Relaxed structures: Pm-3m CsBr(110) on F-43m SiC(110)

1 cell of CsBr(110) on 2 of SiC(110), with [001] along [001]; the film is strained by +1.9% and +1.9% in the plane and −0.9% along its normal. The learned potential PET-MAD placed the film on the substrate, for up to three pairs of terminations. DFT then relaxed up to 6 Å on each side of the interface, with the rest of the substrate held and the rest of the film rigid, and the same atoms of each slab alone.

The strained slab of Pm-3m CsBr(110) alone (6 Br and 6 Cs atoms), relaxed in r2SCAN+rVV10:
12
Lattice="0 4.3503 0 -6.1523 0 0 0 0 28.8" pbc="T T F"
Br -3.072 0.444 6.893
Cs -6.135 2.622 6.903
Br -6.143 0.443 9.888
Cs -3.071 2.615 9.892
Br -3.059 0.44 12.915
Cs -6.136 2.615 12.915
Br -6.136 0.44 15.909
Cs -3.059 2.615 15.909
Br -3.067 0.436 18.917
Cs -6.124 2.623 18.913
Br -6.139 0.438 21.907
Cs -3.06 2.616 21.893
